Relaxed crystal structures

Al4As3P (I-42m), relaxed in r2SCAN:
{"group": "I-42m", "cell": {"a": 5.623, "c": 11.243}, "sites": [["P", "2a", 0, 0, 0], ["As", "2b", 0, 0, 0.5], ["As", "4d", 0, 0.5, 0.25], ["Al", "8i", 0.2443, 0.2443, 0.1229]]}

CaMg2AsP (P3m1), relaxed in r2SCAN:
{"group": "P3m1", "cell": {"a": 4.285, "c": 7.023}, "sites": [["Ca", "1a", 0, 0, 0.995], ["Mg", "1b", "1/3", "2/3", 0.6374], ["Mg", "1c", "2/3", "1/3", 0.3692], ["As", "1b", "1/3", "2/3", 0.2488], ["P", "1c", "2/3", "1/3", 0.7439]]}

Ca2Mg7As3P3 (P31m), relaxed in r2SCAN:
{"group": "P31m", "cell": {"a": 7.373, "c": 6.909}, "sites": [["Mg", "1a", 0, 0, 0], ["Ca", "2b", "1/3", "2/3", -0.0092], ["As", "3c", 0.3276, 0, 0.2398], ["P", "3c", 0.6684, 0, 0.7451], ["Mg", "3c", 0.3296, 0, 0.6378], ["Mg", "3c", 0.665, 0, 0.3642]]}

CaMg2AsP (P21/m), relaxed in r2SCAN:
{"group": "P2_1/m", "cell": {"a": 7.419, "b": 4.281, "c": 7.029, "beta": 90}, "sites": [["Ca", "2e", 0.2553, 0.25, -0.0007], ["As", "2e", 0.0845, 0.75, 0.2495], ["P", "2e", 0.5819, 0.25, 0.2555], ["Mg", "2e", 0.0881, 0.75, 0.6354], ["Mg", "2e", 0.5789, 0.25, 0.6329]]}

Ca2Mg3ZnAs2P2 (Pm), relaxed in r2SCAN:
{"group": "Pm", "cell": {"a": 7.339, "b": 4.223, "c": 6.993, "beta": 89.94}, "sites": [["Ca", "1a", 0.2553, 0, 0], ["Ca", "1b", 0.7398, 0.5, -0.0018], ["As", "1b", 0.0828, 0.5, 0.2487], ["As", "1a", 0.9056, 0, 0.7491], ["P", "1a", 0.5784, 0, 0.259], ["P", "1b", 0.4207, 0.5, 0.7417], ["Mg", "1b", 0.0844, 0.5, 0.6338], ["Mg", "1a", 0.906, 0, 0.3658], ["Zn", "1a", 0.5755, 0, 0.6303], ["Mg", "1b", 0.4214, 0.5, 0.3722]]}

CaMg2AsP (P2/c), relaxed in r2SCAN:
{"group": "P2/c", "cell": {"a": 7.028, "b": 8.565, "c": 7.42, "beta": 89.97}, "sites": [["Ca", "2e", 0, 0.1298, 0.25], ["Ca", "2e", 0, 0.6203, 0.25], ["As", "4g", 0.2499, 0.8732, 0.0832], ["P", "4g", 0.2551, 0.377, 0.0841], ["Mg", "4g", 0.6352, 0.8707, 0.0801], ["Mg", "4g", 0.6332, 0.3792, 0.0863]]}

Mg6As3P (Ia-3), relaxed in r2SCAN:
{"group": "Ia-3", "cell": {"a": 12.254}, "sites": [["Mg", "48e", 0.3838, 0.1468, 0.3785], ["P", "8b", 0.25, 0.25, 0.25], ["As", "24d", 0.9776, 0, 0.25]]}

Ca3Al2As2P2 (C2/c), relaxed in r2SCAN:
{"group": "C2/c", "cell": {"a": 12.86, "b": 9.948, "c": 6.505, "beta": 89.84}, "sites": [["Ca", "8f", 0.1232, 0.1312, 0.5241], ["Ca", "4e", 0, 0.405, 0.25], ["Al", "8f", 0.2973, 0.1203, 0.0918], ["As", "8f", 0.1114, 0.1711, 0.0229], ["P", "8f", 0.3447, 0.0855, 0.4373]]}

Ba2SrAl2As2P2 (C2/c), relaxed in r2SCAN:
{"group": "C2/c", "cell": {"a": 13.592, "b": 10.662, "c": 6.904, "beta": 94.09}, "sites": [["Ba", "8f", 0.1297, 0.1327, 0.558], ["Sr", "4e", 0, 0.4042, 0.25], ["Al", "8f", 0.2988, 0.1193, 0.0733], ["As", "8f", 0.1197, 0.1845, 0.0381], ["P", "8f", 0.3415, 0.0693, 0.4076]]}

Sr2CaAl2As2P2 (C2/c), relaxed in r2SCAN:
{"group": "C2/c", "cell": {"a": 13.133, "b": 10.28, "c": 6.623, "beta": 91.26}, "sites": [["Sr", "8f", 0.1245, 0.1328, 0.5333], ["Ca", "4e", 0, 0.4065, 0.25], ["Al", "8f", 0.2998, 0.1197, 0.0852], ["As", "8f", 0.1155, 0.1764, 0.0303], ["P", "8f", 0.3479, 0.0777, 0.427]]}

CaMg2AsP (Pnma), relaxed in r2SCAN:
{"group": "Pnma", "cell": {"a": 10.211, "b": 4.136, "c": 10.832}, "sites": [["Ca", "4c", 0.2375, 0.75, 0.3225], ["Mg", "4c", 0.053, 0.25, 0.0956], ["Mg", "4c", 0.4062, 0.75, 0.0556], ["As", "4c", 0.4984, 0.25, 0.173], ["P", "4c", 0.1686, 0.75, 0.018]]}

CaMg2AsP (P21/c), relaxed in r2SCAN:
{"group": "P2_1/c", "cell": {"a": 7.029, "b": 8.569, "c": 7.416, "beta": 90.01}, "sites": [["Ca", "4e", -0.0017, 0.6248, 0.7464], ["As", "4e", 0.2503, 0.6246, 0.0832], ["P", "4e", 0.2549, 0.1253, 0.083], ["Mg", "4e", 0.6366, 0.6285, 0.086], ["Mg", "4e", 0.6318, 0.1218, 0.0809]]}
